Relaxed crystal structures

Pt2SeO5 (P3m1), relaxed in r2SCAN+rVV10:
{"group": "P3m1", "cell": {"a": 3.11, "c": 13.186}, "sites": [["Pt", "1a", 0, 0, 0], ["Pt", "1b", "1/3", "2/3", 0.3119], ["Se", "1c", "2/3", "1/3", 0.5947], ["O", "1a", 0, 0, 0.3844], ["O", "1b", "1/3", "2/3", 0.0715], ["O", "1c", "2/3", "1/3", 0.2412], ["O", "1c", "2/3", "1/3", 0.7179], ["O", "1c", "2/3", "1/3", 0.9293]]}

Pt2SeO5 (P21/m), relaxed in r2SCAN+rVV10:
{"group": "P2_1/m", "cell": {"a": 6.236, "b": 6.306, "c": 5.416, "beta": 108.02}, "sites": [["Pt", "2a", 0, 0, 0], ["Pt", "2e", 0.4699, 0.25, 0.929], ["Se", "2e", 0.3472, 0.25, 0.4765], ["O", "2e", 0.1398, 0.25, 0.8738], ["O", "2e", 0.8083, 0.25, 0.0384], ["O", "2e", 0.5414, 0.25, 0.3177], ["O", "4f", 0.182, 0.0343, 0.3729]]}

Pt2SeO5 (Ibam), relaxed in r2SCAN+rVV10:
{"group": "Ibam", "cell": {"a": 10.003, "b": 13.441, "c": 6.364}, "sites": [["Pt", "8e", 0.25, 0.25, 0.25], ["Pt", "8j", -0.0029, 0.1192, 0], ["Se", "8j", 0.3037, 0.0338, 0], ["O", "8j", 0.1236, 0.2324, 0], ["O", "8j", 0.3674, 0.2746, 0], ["O", "8j", 0.1305, 0.0054, 0], ["O", "16k", 0.3142, 0.1094, 0.2164]]}

Pt2SeO5 (Cmcm), relaxed in r2SCAN+rVV10:
{"group": "Cmcm", "cell": {"a": 10.015, "b": 13.413, "c": 6.375}, "sites": [["Pt", "8d", 0.25, 0.25, 0], ["Pt", "4c", 0, 0.1317, 0.25], ["Pt", "4c", 0, 0.8914, 0.25], ["Se", "8g", 0.303, 0.0341, 0.25], ["O", "8g", 0.1269, 0.2421, 0.25], ["O", "8g", 0.3698, 0.2825, 0.25], ["O", "8g", 0.1288, 0.0132, 0.25], ["O", "16h", 0.3175, 0.1102, 0.0361]]}

PtSeO3 (P21/m), relaxed in r2SCAN+rVV10:
{"group": "P2_1/m", "cell": {"a": 4.091, "b": 6.773, "c": 5.256, "beta": 88.07}, "sites": [["Pt", "2a", 0, 0, 0], ["Se", "2e", 0.5049, 0.25, 0.3579], ["O", "2e", 0.7368, 0.25, 0.0519], ["O", "4f", 0.2672, 0.051, 0.3053]]}

Pt2SeO5 (P-1), relaxed in r2SCAN+rVV10:
{"group": "P-1", "cell": {"a": 5.414, "b": 9.436, "c": 12.837, "alpha": 90.34, "beta": 87.62, "gamma": 90.04}, "sites": [["Pt", "2i", 0.017, 0.9999, 0.3147], ["Pt", "2i", 0.017, 0.3433, 0.3158], ["Pt", "2i", 0.0206, 0.6707, 0.3089], ["Pt", "2i", 0.5045, 0.1715, 0.3178], ["Pt", "2i", 0.5189, 0.5058, 0.3104], ["Pt", "2i", 0.5183, 0.8361, 0.3114], ["Se", "2i", 0.8382, 0.1724, 0.4326], ["O", "2i", 0.3398, 0.0002, 0.3866], ["O", "2i", 0.341, 0.3447, 0.3866], ["O", "2i", 0.3463, 0.6702, 0.3825], ["O", "2i", 0.8438, 0.5105, 0.386], ["O", "2i", 0.8459, 0.8331, 0.3858], ["O", "2i", 0.6869, 0.0063, 0.2441], ["O", "2i", 0.6878, 0.3338, 0.2439], ["O", "2i", 0.6933, 0.6716, 0.2388], ["O", "2i", 0.1708, 0.172, 0.2397], ["O", "2i", 0.1983, 0.5085, 0.2326], ["O", "2i", 0.1995, 0.8315, 0.235], ["Se", "2i", 0.2557, 0.3498, 0.0114], ["Se", "2i", 0.7557, 0.1526, 0.0119], ["O", "2i", 0.014, 0.2495, 0.9478], ["O", "2i", 0.5121, 0.2505, 0.9481], ["O", "2i", 0.2592, 0.4903, 0.9409], ["O", "2i", 0.7587, 0.0099, 0.9429]]}

Pt2SeO5 (P21/m), relaxed in r2SCAN+rVV10:
{"group": "P2_1/m", "cell": {"a": 6.432, "b": 6.395, "c": 10.135, "beta": 80.81}, "sites": [["Pt", "2a", 0, 0, 0], ["Pt", "2e", 0.5016, 0.25, 0.9986], ["Pt", "4f", 0.3714, 0.0052, 0.3102], ["Se", "2e", 0.9292, 0.25, 0.289], ["Se", "2e", 0.2123, 0.25, 0.6009], ["O", "2e", 0.192, 0.25, -0.011], ["O", "2e", 0.8198, 0.25, 0.9598], ["O", "4f", 0.5098, -0.0026, 0.1227], ["O", "4f", 0.9023, 0.035, 0.1962], ["O", "2e", 0.2153, 0.25, 0.2585], ["O", "2e", 0.5183, 0.75, 0.3645], ["O", "4f", 0.2303, 0.034, 0.503]]}

Pt2SeO5 (P21/m), relaxed in r2SCAN+rVV10:
{"group": "P2_1/m", "cell": {"a": 6.377, "b": 6.394, "c": 20.507, "beta": 79.73}, "sites": [["Pt", "4f", 0.7053, 0.0014, 0.0774], ["Pt", "2e", 0.2066, 0.25, 0.0788], ["Pt", "2e", 0.2045, 0.75, 0.0788], ["Pt", "4f", 0.0798, 0.0043, 0.2335], ["Pt", "4f", 0.3382, -0.0019, 0.4204], ["Se", "2e", 0.6277, 0.25, 0.2218], ["Se", "2e", 0.9251, 0.25, 0.3772], ["Se", "2e", 0.5046, 0.75, 0.2765], ["Se", "2e", 0.2286, 0.25, 0.5615], ["O", "2e", 0.8896, 0.25, 0.0866], ["O", "2e", 0.5255, 0.25, 0.0616], ["O", "2e", 0.8834, 0.75, 0.0966], ["O", "2e", 0.5235, 0.75, 0.0654], ["O", "4f", 0.8081, 0.9962, 0.9805], ["O", "4f", 0.2182, 0.9961, 0.1394], ["O", "4f", 0.6081, 0.0308, 0.1767], ["O", "2e", 0.9185, 0.25, 0.2118], ["O", "2e", 0.2346, 0.75, 0.2578], ["O", "4f", 0.9399, 0.0329, 0.3295], ["O", "4f", 0.4829, 0.9625, 0.326], ["O", "2e", 0.2046, 0.25, 0.3873], ["O", "2e", 0.4781, 0.75, 0.4537], ["O", "4f", 0.1994, 0.038, 0.5152]]}

Pt2SeO5 (Cmc21), relaxed in r2SCAN+rVV10:
{"group": "Cmc2_1", "cell": {"a": 5.951, "b": 12.568, "c": 12.586}, "sites": [["Pt", "4a", 0, 0.1542, 0], ["Pt", "4a", 0, 0.3461, 0.4982], ["Pt", "8b", 0.2495, 0.0957, 0.4971], ["Se", "4a", 0, 0.1874, 0.7106], ["Se", "4a", 0, 0.4961, 0.785], ["O", "4a", 0, 0.3116, 0.6547], ["O", "4a", 0, 0.3796, 0.3436], ["O", "8b", 0.2266, 0.1264, 0.6532], ["O", "8b", 0.2286, 0.4349, 0.8421], ["O", "8b", 0.245, 0.2513, 0.9632], ["O", "8b", 0.2459, 0.0565, 0.0339]]}
